Relaxed structures from a DFT study of these cases:
- an O vacancy with 2 N in place of 2 O beside it near the interface of amorphous Al2O3 on amorphous InGaZnO4
- an O vacancy near the interface of amorphous Al2O3 on amorphous InGaZnO4

They can include metastable forms and reference structures, such as a clean host or a free molecule. Learned potentials proposed many of the starting structures, and made any amorphous part.

A periodic cell (Al52Ga20In20N2O155Zn20, charge +1, net moment 1 μB), relaxed in r2SCAN:
269
Lattice="11 0 0 0 11 0 0 0 25.6374" pbc="T T T"
Ga 8.406 3.849 0.236
N 0.188 9.889 0.174
O 7.633 9.523 0.274
In 2.63 3.978 0.48
O 5.891 7.199 0.609
Zn 6.853 0.24 0.652
Zn 3.586 0.568 0.729
O 9.213 5.405 0.983
O 1.487 7.736 1.002
Ga 5.771 5.313 1.058
In 3.798 7.58 1.06
O 5.854 3.247 1.166
In 9.41 9.277 1.209
O 3.916 5.454 1.294
In 0.186 6.127 1.335
Zn 10.975 2.924 1.532
O 3.067 2.231 1.633
O 9.063 2.759 1.575
O 3.358 9.789 1.581
O 0.39 0.955 1.662
Zn 1.486 9.655 1.813
O 5.662 0.355 2.212
O 1.022 4.379 2.224
O 9.715 7.581 2.486
Ga 5.865 2.134 2.572
O 8.841 10.648 2.693
O 6.485 5.593 2.848
Zn 8.507 5.814 2.808
Ga 10.466 0.38 3.148
O 4.44 7.764 3.089
Ga 2.932 2.047 3.437
Zn 8.875 2.9 3.504
O 0.463 9.743 3.475
In 4.408 9.949 3.45
O 1.105 6.701 3.551
O 7.195 2.038 3.846
O 4.664 2.724 3.886
Ga 1.398 4.842 3.995
Zn 5.054 4.751 3.977
Ga 10.796 7.973 3.957
O 2.976 0.357 4.111
O 9.317 4.628 4.18
Zn 2.952 7.142 4.208
In 6.162 7.417 4.307
O 10.147 1.601 4.436
O 1.77 2.992 4.447
O 6.181 9.504 4.438
In 7.621 10.999 4.445
O 3.247 5.233 4.553
Zn 1.695 10.171 4.999
O 8.027 7.024 5.061
O 3.051 8.819 5.119
Ga 5.765 2.437 5.515
O 6.213 4.249 5.518
Zn 0.145 2.807 5.664
O 10.776 8.091 5.744
O 0.835 4.863 5.85
O 8.976 10.192 5.82
In 8.294 5.069 5.915
O 6.717 1.001 6.12
O 5.165 6.827 6.101
In 2.8 4 6.335
O 4.16 2.297 6.557
Zn 0.338 6.482 6.727
In 8.789 8.269 6.702
O 1.027 10.694 6.75
In 3.982 8.271 6.932
In 9.98 0.428 7.138
Zn 2.785 0.881 7.075
O 9.75 2.544 7.127
O 1.506 2.503 7.187
O 4.235 10.364 7.347
Zn 5.667 5.369 7.363
O 9.469 6.277 7.381
O 1.867 7.561 7.574
O 7.468 4.455 7.756
O 7.046 8.812 7.824
Ga 0.942 9.161 7.814
In 6.395 10.838 7.802
O 3.991 4.496 7.996
O 10.209 8.935 8.432
O 8.377 0.386 8.522
In 8.034 2.579 8.522
Ga 4.354 2.704 8.525
O 6.024 1.911 8.671
In 0.239 3.068 8.776
Zn 8.549 5.545 8.999
O 3.298 1.148 9.085
O 4.231 8.28 9.066
Ga 3.877 10.175 9.244
O 10.882 0.999 9.287
O 5.939 6.057 9.282
O 1.977 9.695 9.326
O 9.454 3.86 9.638
Zn 2.272 7.537 9.563
In 6.323 8.111 9.653
O 5.632 10.42 9.949
Zn 1.595 0.492 9.97
O 1.664 3.89 10.01
Ga 9.999 7.952 10.033
O 8.328 7.094 10.197
Ga 4.683 5.25 10.333
O 0.472 6.928 10.346
O 4.486 3.383 10.384
In 9.312 0.241 10.493
Zn 5.962 1.437 10.592
O 7.893 1.794 10.689
O 3.176 6.347 10.77
Ga 2.828 2.971 11.195
O 9.741 9.364 11.245
O 2.077 1.351 11.597
In 1.188 5.325 11.585
In 9.141 3.095 11.681
O 3.388 9.314 11.8
O 5.395 5.886 12.022
Zn 7.476 6.364 11.952
Ga 4.203 7.473 11.967
O 5.901 8.42 11.966
Zn 5.049 10.302 12.236
O 5.115 1.22 12.281
O 10.983 3.613 12.268
O 10.044 1.002 12.451
O 8.08 4.655 12.463
O 2.771 4.16 12.576
Ga 0.85 1.202 12.933
Ga 9.781 8.914 13.037
O 8.278 7.769 13.23
Ga 2.275 9.109 13.28
Zn 4.309 4.854 13.419
O 0.523 8.263 13.361
O 3.221 7.326 13.493
O 0.51 5.592 13.59
Ga 5.886 2.001 13.71
O 7.748 2.175 13.756
Ga 6.653 8.437 13.785
O 1.452 10.717 13.862
O 5.828 3.812 14.033
Al 0.035 3.96 14.066
Al 7.688 4.056 14.072
O 6.236 10.192 14.059
O 0.743 2.326 14.347
O 9.486 10.001 14.493
Al 0.611 6.969 14.581
In 9.285 1.125 14.766
O 9.383 3.764 14.826
O 7.41 5.561 15.059
O 3.028 9.209 15.095
O 5.693 7.586 15.228
Al 3.577 7.484 15.309
O 5.298 1.435 15.412
O 4.064 5.667 15.35
O 10.156 7.252 15.517
Al 1.841 10.4 15.619
O 1.905 6.749 15.71
Al 6.172 10.915 15.672
O 3.008 3.358 15.822
Al 5.766 5.67 15.83
O 0.623 4.229 15.948
Al 9.762 8.989 15.928
Al 8.621 6.488 16.001
Al 1.342 2.469 16.072
Al 2.373 5.018 16.056
O 7.825 0.304 16.217
O 2.174 0.942 16.307
O 8.151 8.252 16.314
Al 4.543 2.736 16.43
O 0.362 9.64 16.401
O 10.484 1.882 16.544
Al 9.785 3.596 16.655
O 5.692 4.085 16.805
O 5.493 9.731 16.788
Al 6.484 8.205 16.917
O 8.061 2.829 17.226
O 8.938 5.17 17.159
O 3.872 7.648 17.256
O 6.62 6.369 17.372
Al 7.265 4.346 17.6
O 2.636 10.095 17.723
Al 7.872 1.169 17.766
O 2.324 5.225 17.832
Al 4.129 9.292 17.812
O 4.209 1.89 17.939
O 1.499 2.569 18.039
Al 2.551 1.001 18.145
Al 0.883 9.536 18.123
Al 2.661 6.869 18.315
O 10.338 3.597 18.508
O 6.447 0.545 18.621
Al 10.852 1.802 18.619
O 1.248 7.866 18.637
O 6.75 8.487 18.694
O 10.159 9.101 18.745
O 0.819 0.201 18.819
O 9.279 0.875 18.788
Al 1.168 4.239 18.788
Al 7.2 6.775 19.121
O 7.476 4.697 19.328
O 8.945 6.762 19.291
Al 9.414 4.983 19.351
Al 5.063 1.505 19.461
O 0.194 5.667 19.532
Al 10.61 7.45 19.455
O 4.526 9.329 19.589
Al 9.457 10.388 19.723
O 3.54 6.699 19.836
Al 6.361 9.964 19.756
O 3.214 0.841 19.922
O 2.121 4.074 20.316
O 5.991 6.375 20.347
O 0.476 1.955 20.429
O 5.943 2.783 20.446
O 7.945 10.227 20.511
Al 1.023 0.224 20.695
Al 4.86 7.744 20.671
O 5.488 0.334 20.844
Al 6.136 4.612 20.793
O 2.035 9.684 20.869
Al 3.741 10.425 20.945
Al 3.022 5.451 20.962
O 9.611 4.628 21.092
O 10.453 10.498 21.113
O 10.706 7.506 21.264
O 6.184 8.779 21.396
Al 1.455 2.909 21.491
O 4.422 4.617 21.649
Al 0.101 5.608 21.673
Al 6.527 1.597 21.799
O 1.804 6.34 21.865
Al 1.734 8.176 21.873
O 3.668 8.182 21.997
Al 7.548 9.616 22.13
O 8.22 2.194 22.195
Al 8.687 3.917 22.347
O 7.161 4.791 22.306
O 1.098 0.498 22.519
O 2.837 2.418 22.523
O 0.637 3.999 22.559
O 3.877 10.836 22.777
Al 4.216 3.426 22.942
O 9.058 9.207 22.916
Al 10.623 10.352 22.887
O 6.943 0.108 22.971
Al 10.002 7.683 22.988
O 5.653 2.423 23.128
Al 2.553 0.856 23.339
O 10.294 5.962 23.321
N 0.594 8.718 23.389
O 5.164 6.405 23.604
Al 4.373 7.908 23.581
Al 6.766 5.819 23.714
Al 5.364 10.793 23.748
Al 8.664 1.686 23.862
O 10.024 0.613 24.131
O 9.287 3.558 24.07
O 7.813 7.183 24.079
Al 0.065 4.283 24.202
O 5.585 9.099 24.184
O 4.134 3.534 24.7
O 3.114 8.188 24.752
O 2.152 0.574 24.992
Al 5.748 2.64 25.027
Al 1.411 8.559 25.011
O 6.823 4.648 25.12
Al 6.817 8.183 25.121
O 5.165 0.816 25.18
O 7.504 1.926 25.171
O 0.517 2.728 25.252
O 1.125 5.243 25.265
Al 0.422 0.866 25.424

A periodic cell (Al52Ga20In20N2O155Zn20, charge +1, net moment 1 μB), relaxed in r2SCAN:
269
Lattice="11 0 0 0 11 0 0 0 25.6374" pbc="T T T"
Ga 8.401 3.721 0.266
O 7.659 9.546 0.317
N 0.256 10.007 0.268
Zn 6.895 0.305 0.648
In 2.706 3.932 0.566
O 5.768 7.241 0.637
Zn 3.687 0.492 0.681
O 9.116 5.322 1.025
O 1.411 7.505 0.951
Ga 5.757 5.339 1.077
In 3.635 7.577 1.08
O 5.838 3.251 1.154
O 3.901 5.452 1.295
In 0.122 5.947 1.317
In 9.491 9.343 1.258
O 3.224 2.17 1.646
Zn 0.074 2.604 1.553
O 9.155 2.644 1.594
O 3.281 9.766 1.607
Zn 1.445 10.231 1.829
O 5.6 0.309 2.141
O 1.043 4.23 2.212
O 0.861 1.083 2.509
Ga 5.622 2.105 2.538
O 9.687 7.565 2.464
O 8.938 10.737 2.727
O 6.459 5.58 2.85
Zn 8.495 5.816 2.88
O 4.384 7.721 3.085
Ga 2.635 1.868 3.375
Ga 10.499 0.317 3.514
Zn 8.773 2.841 3.48
O 1.081 6.601 3.531
In 4.361 9.892 3.451
O 0.476 9.666 3.551
O 7.073 1.997 3.75
O 4.541 2.687 3.92
Ga 10.811 7.912 3.918
Zn 5.042 4.674 3.968
Ga 1.417 4.782 3.984
O 9.307 4.528 4.196
Zn 2.911 7.098 4.213
O 3.021 0.306 4.253
In 6.12 7.362 4.303
O 6.157 9.45 4.383
In 7.541 10.974 4.367
O 1.74 2.969 4.513
O 3.254 5.205 4.553
O 9.997 1.535 4.766
O 8.011 6.954 5.02
Zn 1.705 10.075 5.065
O 3.057 8.746 5.151
Ga 5.743 2.403 5.455
O 6.228 4.214 5.509
Zn 0.117 2.943 5.712
O 10.758 8.047 5.712
O 8.911 10.125 5.73
O 0.872 4.888 5.88
In 8.297 5.024 5.932
O 6.745 0.996 6.08
O 5.179 6.83 6.137
In 2.841 3.981 6.33
O 4.205 2.294 6.6
Zn 0.373 6.513 6.748
In 8.797 8.237 6.668
O 0.959 10.727 6.752
In 9.892 0.538 6.875
In 3.991 8.28 6.958
Zn 2.801 0.903 7.054
O 1.542 2.51 7.211
O 9.773 2.656 7.2
O 4.256 10.396 7.333
Zn 5.687 5.378 7.374
O 9.475 6.27 7.375
O 1.852 7.645 7.616
O 7.466 4.473 7.795
O 7.086 8.829 7.823
In 6.466 10.859 7.779
Ga 0.915 9.248 7.884
O 4.02 4.508 8.005
O 8.475 0.435 8.466
Ga 4.433 2.719 8.519
O 10.201 8.935 8.484
In 8.091 2.621 8.582
O 6.098 1.91 8.688
In 0.279 3.085 8.782
Zn 8.563 5.592 9.005
O 3.365 1.186 9.131
O 4.266 8.342 9.081
Ga 3.936 10.247 9.222
O 5.988 6.114 9.301
O 2.02 9.77 9.347
O 10.965 1.092 9.434
Zn 2.332 7.669 9.59
O 9.511 3.926 9.679
In 6.362 8.167 9.666
O 5.707 10.437 9.936
Zn 1.669 0.547 10.043
O 1.676 3.871 10.067
Ga 10.039 7.995 10.089
O 8.377 7.13 10.235
O 4.575 3.424 10.375
Ga 4.753 5.287 10.35
O 0.564 7.051 10.426
In 9.394 0.256 10.472
Zn 6.073 1.422 10.598
O 8.007 1.808 10.726
O 3.245 6.418 10.759
Ga 2.932 2.98 11.17
O 9.833 9.413 11.339
In 1.379 5.433 11.519
O 2.175 1.397 11.681
In 9.271 3.191 11.69
O 3.423 9.333 11.837
Zn 7.518 6.345 11.945
O 5.428 5.928 12.047
Ga 4.26 7.509 12.009
O 5.947 8.459 11.984
O 5.204 1.248 12.278
Zn 5.089 10.328 12.277
O 10.826 4.359 12.39
O 7.979 4.589 12.429
O 10.151 1.25 12.501
O 2.854 4.223 12.5
Ga 0.962 1.262 13.025
Ga 9.853 8.816 13.106
O 8.33 7.712 13.236
Ga 2.295 9.085 13.292
Zn 4.344 4.882 13.43
O 3.242 7.349 13.532
O 0.58 8.096 13.451
Ga 5.946 2.045 13.714
Ga 6.734 8.451 13.789
O 7.805 2.234 13.858
O 1.407 10.689 13.854
O 6.315 10.212 14.043
O 5.839 3.84 14.083
Al 0.079 4.122 14.106
Al 7.735 4.096 14.098
O 0.889 2.566 14.285
O 1.23 5.414 14.375
O 9.515 9.92 14.527
In 9.287 1.03 14.717
O 9.466 4.008 14.865
Al 0.76 7.014 14.869
O 7.413 5.588 15.066
O 3.125 9.286 15.064
O 5.699 7.616 15.192
O 4.071 5.714 15.321
Al 3.718 7.567 15.326
O 5.317 1.446 15.383
O 10.207 7.228 15.65
Al 1.895 10.426 15.6
Al 6.207 10.938 15.654
O 2.983 3.377 15.782
Al 5.771 5.649 15.829
Al 2.374 5.057 15.928
Al 8.635 6.454 16.047
Al 1.303 2.475 16.083
O 2.04 7.011 16.079
Al 9.76 8.988 16.067
O 7.865 0.257 16.208
O 2.183 0.981 16.255
O 10.436 1.846 16.307
O 8.127 8.218 16.283
O 0.429 9.656 16.332
Al 4.531 2.772 16.363
O 0.594 4.158 16.47
Al 9.773 3.537 16.697
O 5.684 4.092 16.802
O 5.523 9.77 16.758
Al 6.449 8.189 16.899
O 8.034 2.818 17.192
O 8.9 5.138 17.237
O 4.072 7.697 17.289
O 6.621 6.366 17.36
Al 7.239 4.327 17.629
Al 7.923 1.16 17.727
O 2.664 10.167 17.668
O 2.559 5.183 17.77
Al 4.159 9.363 17.779
O 4.228 1.929 17.867
Al 2.606 6.912 18.024
Al 0.914 9.597 18.044
Al 2.611 1.038 18.115
O 1.452 2.445 18.116
Al 1.095 4.288 18.398
O 6.46 0.574 18.542
O 10.097 9.062 18.46
O 10.239 3.433 18.575
O 1.329 7.999 18.602
O 6.756 8.497 18.659
O 9.322 0.83 18.756
O 0.088 5.745 18.802
O 0.779 0.116 18.944
Al 10.883 1.774 18.873
Al 7.193 6.781 19.11
Al 9.45 5.019 19.222
Al 10.645 7.416 19.247
O 7.463 4.745 19.344
Al 5.095 1.548 19.384
O 8.92 6.823 19.395
O 4.544 9.386 19.537
Al 6.38 10.008 19.637
Al 9.485 10.287 19.604
O 3.33 0.89 19.843
O 3.225 6.876 19.871
O 1.866 4.148 20.19
O 5.842 6.372 20.223
O 5.948 2.84 20.358
O 7.961 10.249 20.397
Al 4.851 7.79 20.607
O 0.448 1.773 20.654
Al 0.959 0.043 20.824
O 5.576 0.389 20.787
Al 6.144 4.644 20.76
Al 2.962 5.368 20.839
O 9.838 4.691 20.944
O 2.151 9.704 20.852
Al 3.83 10.505 20.87
O 0.199 7.457 20.964
Al 2.013 7.865 21.133
O 10.427 10.23 21.078
O 6.147 8.817 21.311
Al 1.353 3.007 21.432
O 4.362 4.558 21.554
Al 6.557 1.732 21.713
Al 0.128 5.742 21.828
O 3.704 8.138 21.934
O 1.911 6.169 22.005
Al 7.446 9.71 21.985
O 8.211 2.408 22.126
O 7.204 4.937 22.26
O 2.713 2.355 22.447
Al 8.865 4.211 22.353
O 0.548 3.96 22.645
O 3.957 10.861 22.684
O 1.01 0.129 22.796
O 8.794 9.004 22.756
Al 10.349 10.002 22.84
O 7.005 0.212 22.916
Al 4.12 3.387 22.881
O 5.617 2.468 23.056
O 9.823 5.924 23.066
Al 2.583 0.757 23.269
Al 9.335 7.514 23.543
O 5.138 6.47 23.625
Al 4.274 7.947 23.574
Al 8.561 1.665 23.717
Al 6.688 5.794 23.745
Al 5.415 10.852 23.7
O 9.793 0.416 23.897
N 10.96 8.458 23.881
O 9.309 3.507 24.103
O 5.563 9.143 24.154
Al 0.109 3.758 24.313
O 7.761 7.147 24.314
O 4.076 3.518 24.642
O 2.986 8.28 24.711
Al 0.443 0.556 24.819
O 2.286 0.547 24.942
Al 5.742 2.713 24.988
O 5.223 0.859 25.124
O 7.51 1.974 25.138
O 6.772 4.609 25.098
O 0.375 2.276 25.239
Al 6.703 8.263 25.228
Al 1.28 8.522 25.154
O 1.01 4.883 25.284

A periodic cell (Al52Ga20In20N2O155Zn20, charge +2), relaxed in r2SCAN:
269
Lattice="11 0 0 0 11 0 0 0 25.6374" pbc="T T T"
Ga 8.572 4.276 0.343
N 0.145 9.853 0.265
O 7.62 9.555 0.381
In 2.74 4.031 0.559
O 5.893 7.246 0.579
Zn 6.863 0.285 0.65
Zn 3.662 0.57 0.773
O 1.67 7.819 0.868
In 3.841 7.645 0.987
Ga 5.804 5.368 1.129
O 9.298 5.787 1.075
O 5.83 3.31 1.197
In 0.34 6.266 1.283
In 9.395 9.28 1.29
O 3.954 5.528 1.358
O 9.18 3.026 1.536
O 3.052 2.217 1.631
Zn 0.107 2.931 1.593
O 3.326 9.82 1.589
O 0.379 0.985 1.718
Zn 1.455 9.554 1.903
O 5.591 0.414 2.151
O 1.1 4.465 2.195
Ga 5.889 2.17 2.579
O 9.747 7.726 2.664
O 8.866 10.72 2.721
O 6.549 5.654 2.879
Zn 8.617 6.015 2.98
O 4.5 7.819 3.058
Ga 10.494 0.396 3.221
In 4.445 9.976 3.44
Ga 2.971 2.076 3.453
Zn 8.893 2.965 3.467
O 1.159 6.778 3.52
O 0.523 9.806 3.576
O 7.243 2.051 3.805
O 4.694 2.767 3.893
Zn 5.103 4.799 4.004
Ga 1.444 4.898 3.985
O 3.058 0.4 4.141
Ga 10.879 8.044 4.072
O 9.358 4.658 4.221
Zn 3.027 7.176 4.174
In 6.193 7.473 4.326
O 10.147 1.669 4.443
O 1.779 3.034 4.414
O 6.228 9.558 4.423
In 7.673 0.045 4.48
O 3.283 5.269 4.561
Zn 1.799 10.242 5.047
O 8.062 7.033 5.07
O 3.096 8.835 5.124
Ga 5.758 2.462 5.539
O 6.239 4.26 5.531
Zn 0.145 2.866 5.658
O 0.86 4.901 5.828
O 9.028 10.204 5.828
In 8.31 5.064 5.947
O 10.845 8.123 5.856
O 6.737 1.043 6.129
O 5.199 6.848 6.105
In 2.809 4.034 6.346
O 4.156 2.324 6.566
In 8.801 8.287 6.734
Zn 0.352 6.461 6.793
O 1.049 10.721 6.767
In 3.995 8.273 6.95
Zn 2.78 0.91 7.097
O 9.748 2.571 7.136
In 10.001 0.454 7.161
O 1.502 2.539 7.173
Zn 5.678 5.392 7.38
O 9.475 6.282 7.405
O 4.249 10.378 7.354
O 1.898 7.542 7.588
O 7.462 4.465 7.778
O 7.047 8.832 7.834
Ga 0.933 9.132 7.754
In 6.386 10.86 7.811
O 4.001 4.515 8.015
O 10.212 8.95 8.435
O 8.37 0.396 8.517
In 8.025 2.584 8.528
Ga 4.352 2.715 8.539
O 6.016 1.917 8.688
In 0.234 3.078 8.776
Zn 8.539 5.55 9.02
O 3.282 1.162 9.085
O 4.239 8.291 9.079
Ga 3.872 10.184 9.245
O 10.866 1.01 9.287
O 5.935 6.069 9.3
O 1.973 9.686 9.293
O 9.452 3.87 9.642
Zn 2.261 7.57 9.581
In 6.321 8.126 9.667
Zn 1.574 0.466 9.95
O 1.668 3.889 9.998
Ga 9.992 7.949 10.016
O 5.614 10.442 9.979
O 8.317 7.1 10.2
Ga 4.656 5.252 10.315
O 0.459 6.921 10.335
O 4.475 3.381 10.398
In 9.29 0.238 10.489
Zn 5.949 1.46 10.629
O 7.884 1.799 10.692
O 3.151 6.342 10.767
Ga 2.809 2.95 11.187
O 9.719 9.357 11.225
O 2.069 1.322 11.577
In 1.178 5.316 11.569
In 9.137 3.109 11.663
O 3.363 9.296 11.809
Zn 7.433 6.338 11.935
O 5.356 5.87 12.027
Ga 4.175 7.46 11.97
O 5.87 8.405 11.963
O 10.998 3.563 12.247
Zn 5.023 10.302 12.227
O 5.086 1.225 12.32
O 10.029 0.993 12.447
O 8.029 4.628 12.45
O 2.729 4.122 12.584
Ga 0.846 1.18 12.908
Ga 9.743 8.86 12.995
O 8.235 7.724 13.219
O 0.494 8.238 13.348
Ga 2.245 9.08 13.28
Zn 4.281 4.811 13.386
O 3.165 7.311 13.489
O 0.468 5.568 13.56
Ga 5.829 1.994 13.774
O 7.693 2.157 13.772
Ga 6.612 8.405 13.779
O 1.45 10.695 13.85
Al 0.039 3.922 14.039
O 5.79 3.811 14.081
Al 7.664 4.024 14.064
O 6.185 10.156 14.068
O 0.703 2.26 14.353
O 9.432 9.98 14.41
Al 0.568 6.936 14.563
In 9.297 1.11 14.667
O 9.374 3.758 14.775
O 7.368 5.506 15.077
O 5.622 7.527 15.209
O 2.974 9.158 15.157
O 3.99 5.598 15.326
Al 3.51 7.408 15.293
O 5.274 1.403 15.495
O 10.108 7.248 15.479
Al 1.778 10.38 15.606
O 1.839 6.684 15.72
Al 6.176 10.883 15.674
Al 5.695 5.575 15.793
Al 9.678 8.986 15.849
O 2.974 3.283 15.887
O 0.6 4.178 15.9
Al 8.586 6.473 15.963
O 7.857 0.272 16.144
Al 1.303 2.41 16.094
Al 2.324 4.944 16.06
O 8.078 8.232 16.23
O 0.264 9.647 16.345
O 2.148 0.89 16.35
O 10.424 1.865 16.536
Al 4.476 2.656 16.548
Al 9.773 3.614 16.599
O 5.464 9.693 16.786
O 5.608 4.038 16.866
Al 6.434 8.131 16.872
O 8.039 2.901 17.135
O 8.931 5.189 17.141
O 3.772 7.541 17.233
O 6.577 6.334 17.362
Al 7.963 1.235 17.612
Al 7.217 4.405 17.57
Al 3.994 9.221 17.642
O 2.225 5.143 17.842
O 2.518 10.036 17.758
O 4.131 1.82 18.123
O 1.46 2.513 18.067
Al 0.736 9.527 18.06
Al 2.449 0.917 18.24
Al 2.479 6.811 18.251
O 6.512 0.658 18.433
O 10.334 3.623 18.437
Al 10.788 1.81 18.615
O 1.108 7.856 18.555
O 6.793 8.494 18.634
O 10.04 9.113 18.734
O 0.659 0.153 18.79
O 9.21 0.932 18.79
Al 1.125 4.164 18.869
O 8.932 6.714 19.223
Al 7.201 6.815 19.155
O 7.407 4.713 19.315
Al 9.367 4.943 19.277
Al 5.29 1.537 19.433
Al 10.521 7.463 19.416
O 4.501 9.157 19.368
Al 6.316 10.082 19.384
O 0.188 5.677 19.608
Al 9.395 10.434 19.703
O 3.26 6.634 19.853
O 2.766 0.589 20.093
O 5.848 6.384 20.218
Al 4.63 7.628 20.318
O 0.351 1.982 20.373
O 2.004 4.009 20.446
O 7.793 10.261 20.381
O 5.282 0.131 20.514
O 6.068 2.739 20.535
Al 1.022 0.251 20.652
Al 6.141 4.665 20.808
O 9.559 4.467 20.948
Al 3.704 10.251 20.989
Al 2.867 5.406 21.057
O 1.914 9.504 21.147
O 10.38 10.572 21.126
O 10.57 7.596 21.228
Al 1.297 2.776 21.605
O 4.38 4.626 21.634
Al 10.933 5.592 21.571
O 7.523 7.979 21.701
O 4.315 8.547 21.765
Al 1.13 8.095 21.91
Al 6.761 1.853 21.977
O 1.665 6.368 21.981
Al 7.689 9.685 22.047
O 7.138 4.882 22.335
O 1.041 0.781 22.452
O 8.359 2.44 22.473
Al 8.838 4.268 22.503
O 0.449 3.976 22.605
O 6.846 0.176 22.693
O 2.774 2.526 22.7
Al 8.897 7.542 22.736
O 3.874 10.935 22.748
O 9.693 5.934 22.918
Al 10.539 10.532 22.911
Al 4.209 3.486 22.996
O 9.118 9.373 23.095
O 5.686 2.538 23.186
Al 2.525 0.87 23.346
Al 4.514 8.061 23.44
N 0.799 9.191 23.412
O 5.089 6.466 23.597
Al 5.379 10.899 23.672
Al 6.67 5.862 23.757
Al 8.816 1.943 24.116
O 5.764 9.207 24.07
O 10.081 0.745 24.237
O 7.802 7.175 24.205
Al 0.279 3.948 24.335
O 9.442 3.686 24.356
O 3.283 8.417 24.623
O 4.204 3.644 24.75
O 2.124 0.182 24.948
Al 1.728 9.145 25.007
O 5.124 0.87 25.129
Al 5.789 2.685 25.08
O 7.473 1.861 25.215
O 6.898 4.739 25.19
O 1.129 5.165 25.244
Al 6.829 8.276 25.161
O 0.796 2.549 25.299
Al 0.441 0.75 25.53
